Relaxed surfaces of SmPt3Ge (P4mm)

Miller indices refer to the conventional cell with roughly a = 4.1 Å, c = 5.7 Å. A slab's termination, or an adsorbate's site, needn't be the most stable one. Unless it was free, the lattice is the bulk crystal's, which may come from another functional.

A (001) slab (3 Ge, 9 Pt and 3 Sm atoms), relaxed in r2SCAN with the first 5 atoms held:
15
Lattice="4.0778 0 0 0 4.0778 0 0 0 30.6651" pbc="T T F"
Ge 0 0 13.409
Pt 2.039 0 14.81
Pt 0 2.039 14.81
Pt 0 0 16.732
Sm 2.039 2.039 17.256
Ge 0 0 7.725
Pt 2.039 0 9.146
Pt 0 2.039 9.146
Pt 0 0 11.064
Sm 2.039 2.039 11.516
Ge 0 0 19.085
Pt 2.039 0 20.431
Pt 0 2.039 20.431
Pt 0 0 22.451
Sm 2.039 2.039 22.762

A (111) slab (6 Ge, 18 Pt and 6 Sm atoms), relaxed in r2SCAN with the first 10 atoms held:
30
Lattice="5.7668 0 0 2.8834 6.3689 0 0 0 29.3815" pbc="T T F"
Pt 2.883 3.807 12.872
Sm 5.767 4.275 13.109
Pt 1.442 1.441 13.287
Pt 4.325 1.441 13.287
Ge 2.883 5.908 13.938
Pt 5.767 2.502 15.443
Sm 2.883 2.97 15.68
Pt 1.442 0.136 15.858
Pt 4.325 0.136 15.858
Ge 5.767 4.602 16.509
Pt 5.767 0.192 7.791
Sm 2.883 0.773 8.271
Pt 4.185 4.29 8.316
Pt 7.348 4.29 8.316
Ge 5.767 2.435 8.551
Pt 5.767 5.098 10.36
Sm 2.883 5.905 10.64
Pt 1.424 2.675 10.671
Pt 4.343 2.675 10.671
Ge 2.883 0.83 11.405
Pt 2.883 1.157 18.014
Sm 5.767 1.663 18.361
Pt 4.297 5.221 18.399
Pt 7.237 5.221 18.399
Ge 2.883 3.272 18.991
Sm 2.883 0.091 20.746
Pt 2.883 6.128 20.704
Pt 4.381 3.669 20.825
Pt 7.153 3.669 20.825
Ge 5.767 1.913 21.723

A (110) slab (10 Ge, 30 Pt and 10 Sm atoms), relaxed in r2SCAN:
50
Lattice="5.7668 0 0 0 11.3576 0 0 0 29.8771" pbc="T T F"
Ge 0 8.866 7.63
Pt 0 11.243 7.744
Sm 2.883 10.731 7.985
Pt 1.312 1.686 9.256
Pt 4.455 1.686 9.256
Pt 1.39 7.8 9.275
Pt 4.377 7.8 9.275
Ge 2.883 3.253 10.353
Sm 0 5.23 10.501
Pt 2.883 5.647 10.458
Sm 0 10.615 10.615
Pt 2.883 11.344 10.734
Ge 2.883 8.996 10.764
Pt 1.472 1.972 12.078
Pt 4.295 1.972 12.078
Pt 1.454 7.501 12.095
Pt 4.312 7.501 12.095
Sm 2.883 4.958 13.35
Pt 0 5.601 13.44
Ge 0 3.262 13.519
Ge 0 8.954 13.511
Pt 0 11.319 13.511
Sm 2.883 10.793 13.561
Pt 1.447 7.523 14.919
Pt 4.32 7.523 14.919
Pt 1.436 1.844 14.958
Pt 4.331 1.844 14.958
Sm 0 5.114 16.316
Ge 2.883 3.275 16.366
Pt 2.883 5.64 16.367
Ge 2.883 8.941 16.359
Pt 2.883 11.28 16.437
Sm 0 10.636 16.527
Pt 1.429 1.823 17.782
Pt 4.338 1.823 17.782
Pt 1.412 7.651 17.799
Pt 4.355 7.651 17.799
Ge 0 3.317 19.114
Pt 0 5.665 19.143
Sm 2.883 4.936 19.262
Sm 2.883 10.908 19.376
Pt 0 11.326 19.419
Ge 0 8.931 19.524
Pt 1.494 2.121 20.602
Pt 4.273 2.121 20.602
Pt 1.572 7.365 20.621
Pt 4.195 7.365 20.621
Sm 0 5.052 21.892
Pt 2.883 5.564 22.134
Ge 2.883 3.188 22.247

A (101) slab (5 Ge, 15 Pt and 5 Sm atoms), relaxed in r2SCAN with the first 10 atoms held:
25
Lattice="4.0778 0 0 0 6.9912 0 0 0 30.9005" pbc="T T F"
Ge 0 6.571 12.416
Sm 2.039 3.894 13.004
Pt 2.039 0.718 13.234
Pt 0 2.279 14.355
Pt 0 6.52 14.89
Ge 0 4.193 15.729
Sm 2.039 1.516 16.317
Pt 2.039 5.331 16.546
Pt 0 6.892 17.667
Pt 0 4.142 18.202
Pt 0 0.065 7.8
Pt 0 4.564 8.464
Ge 0 2.158 8.881
Sm 2.039 6.536 9.7
Pt 2.039 3.035 9.987
Pt 0 4.645 11.093
Pt 0 1.876 11.53
Ge 0 1.82 18.982
Sm 2.039 6.13 19.693
Pt 2.039 2.925 19.777
Pt 0 4.428 21.017
Pt 0 1.576 21.423
Pt 2.039 0.335 22.72
Sm 2.039 3.297 22.662
Ge 0 6.161 22.678
